Relaxed crystal structures

Ni9N (I4/mmm), relaxed in r2SCAN:
{"group": "I4/mmm", "cell": {"a": 2.651, "c": 29.196}, "sites": [["Ni", "2a", 0, 0, 0], ["Ni", "4e", 0, 0, 0.1175], ["Ni", "4e", 0, 0, 0.2231], ["Ni", "4e", 0, 0, 0.3305], ["Ni", "4e", 0, 0, 0.436], ["N", "2b", 0, 0, 0.5]]}

Ni9N (P-31m), relaxed in r2SCAN:
{"group": "P-31m", "cell": {"a": 4.34, "c": 6.243}, "sites": [["N", "1a", 0, 0, 0], ["Ni", "6k", 0.3374, 0, 0.1773], ["Ni", "1b", 0, 0, 0.5], ["Ni", "2d", "1/3", "2/3", 0.5]]}

Ni9N (P321), relaxed in r2SCAN:
{"group": "P321", "cell": {"a": 4.355, "c": 24.841}, "sites": [["Ni", "3e", 0.328, 0, 0], ["Ni", "6g", 0.6719, 0.0007, 0.0904], ["Ni", "6g", 0.3269, -0.005, 0.1796], ["Ni", "2c", 0, 0, 0.2607], ["Ni", "2d", "1/3", "2/3", 0.2603], ["Ni", "2d", "1/3", "2/3", 0.7384], ["Ni", "6g", 0.6666, -0.0015, 0.3402], ["Ni", "6g", 0.3342, 0.0006, 0.4197], ["Ni", "1b", 0, 0, 0.5], ["Ni", "2d", "1/3", "2/3", 0.4999], ["N", "2d", "1/3", "2/3", 0.0454], ["N", "2d", "1/3", "2/3", 0.8631]]}

Ni9N (P4/mmm), relaxed in r2SCAN:
{"group": "P4/mmm", "cell": {"a": 3.615, "c": 31.582}, "sites": [["Ni", "1a", 0, 0, 0], ["Ni", "1c", 0.5, 0.5, 0], ["Ni", "4i", 0, 0.5, 0.0598], ["N", "2g", 0, 0, 0.0589], ["Ni", "2g", 0, 0, 0.1188], ["Ni", "2h", 0.5, 0.5, 0.1194], ["Ni", "4i", 0, 0.5, 0.1796], ["N", "2g", 0, 0, 0.1769], ["Ni", "2g", 0, 0, 0.2379], ["Ni", "2h", 0.5, 0.5, 0.238], ["Ni", "4i", 0, 0.5, 0.2899], ["Ni", "2g", 0, 0, 0.3422], ["Ni", "2h", 0.5, 0.5, 0.3425], ["Ni", "4i", 0, 0.5, 0.395], ["Ni", "2g", 0, 0, 0.4475], ["Ni", "2h", 0.5, 0.5, 0.4475], ["Ni", "2e", 0, 0.5, 0.5]]}

Ni9N (Cmmm), relaxed in r2SCAN:
{"group": "Cmmm", "cell": {"a": 3.489, "b": 74.805, "c": 3.489}, "sites": [["N", "4j", 0, 0.4927, 0.5], ["N", "4i", 0, 0.0456, 0], ["Ni", "4j", 0, 0.0521, 0.5], ["Ni", "4i", 0, 0.448, 0], ["Ni", "4i", 0, 0.0762, 0], ["Ni", "4j", 0, 0.4231, 0.5], ["Ni", "4j", 0, 0.0995, 0.5], ["Ni", "4i", 0, 0.4006, 0], ["Ni", "4i", 0, 0.1226, 0], ["Ni", "4j", 0, 0.3774, 0.5], ["Ni", "4j", 0, 0.1458, 0.5], ["Ni", "4i", 0, 0.3542, 0], ["Ni", "4i", 0, 0.1689, 0], ["Ni", "4j", 0, 0.3311, 0.5], ["Ni", "4j", 0, 0.1921, 0.5], ["Ni", "4i", 0, 0.3079, 0], ["Ni", "4i", 0, 0.2152, 0], ["Ni", "4j", 0, 0.2847, 0.5], ["Ni", "4j", 0, 0.2384, 0.5], ["Ni", "4i", 0, 0.2616, 0]]}

Ni9N (P312), relaxed in r2SCAN:
{"group": "P312", "cell": {"a": 4.352, "c": 31.074}, "sites": [["N", "1c", "1/3", "2/3", 0], ["N", "2i", "2/3", "1/3", 0.0725], ["N", "2h", "1/3", "2/3", 0.1458], ["Ni", "6l", 0.3277, -0.0004, 0.0362], ["Ni", "6l", 0.6711, -0.0003, 0.1085], ["Ni", "6l", 0.3312, 0.0043, 0.1803], ["Ni", "6l", 0.667, 0.0012, 0.2452], ["Ni", "2g", 0, 0, 0.3085], ["Ni", "2h", "1/3", "2/3", 0.3091], ["Ni", "2i", "2/3", "1/3", 0.3084], ["Ni", "6l", 0.3334, 0.0005, 0.3725], ["Ni", "6l", 0.6673, 0.0006, 0.4362], ["Ni", "1b", 0, 0, 0.5], ["Ni", "1d", "1/3", "2/3", 0.5], ["Ni", "1f", "2/3", "1/3", 0.5]]}

Ni9N (C2/m), relaxed in r2SCAN:
{"group": "C2/m", "cell": {"a": 4.344, "b": 7.487, "c": 6.436, "beta": 102.62}, "sites": [["N", "2a", 0, 0, 0], ["Ni", "4i", 0.7194, 0, 0.1762], ["Ni", "8j", 0.2266, 0.168, 0.1812], ["Ni", "2d", 0, 0.5, 0.5], ["Ni", "4h", 0, 0.1664, 0.5]]}

Ni9N (R3), relaxed in r2SCAN:
{"group": "R3", "cell": {"a": 4.342, "c": 74.753}, "sites": [["Ni", "3a", 0, 0, 0], ["Ni", "3a", 0, 0, 0.0796], ["Ni", "3a", 0, 0, 0.3331], ["Ni", "3a", 0, 0, 0.4129], ["Ni", "3a", 0, 0, 0.6664], ["Ni", "3a", 0, 0, 0.7457], ["Ni", "9b", -0.0005, 0.3338, 0.0264], ["Ni", "9b", 0.0001, 0.3366, 0.1632], ["Ni", "9b", 0.0013, 0.6674, 0.3067], ["Ni", "9b", 0, 0.6654, 0.7196], ["Ni", "9b", 0.0008, 0.6711, 0.2499], ["Ni", "9b", 0.0023, 0.3401, 0.9464], ["Ni", "9b", 0.0035, 0.3338, 0.1064], ["Ni", "9b", 0.0039, 0.6709, 0.5261], ["Ni", "9b", 0.004, 0.6707, 0.136], ["Ni", "9b", 0.0064, 0.3355, 0.8867], ["N", "3a", 0, 0, 0.178], ["N", "3a", 0, 0, 0.5676], ["N", "3a", 0, 0, 0.7881], ["N", "3a", 0, 0, 0.9319]]}
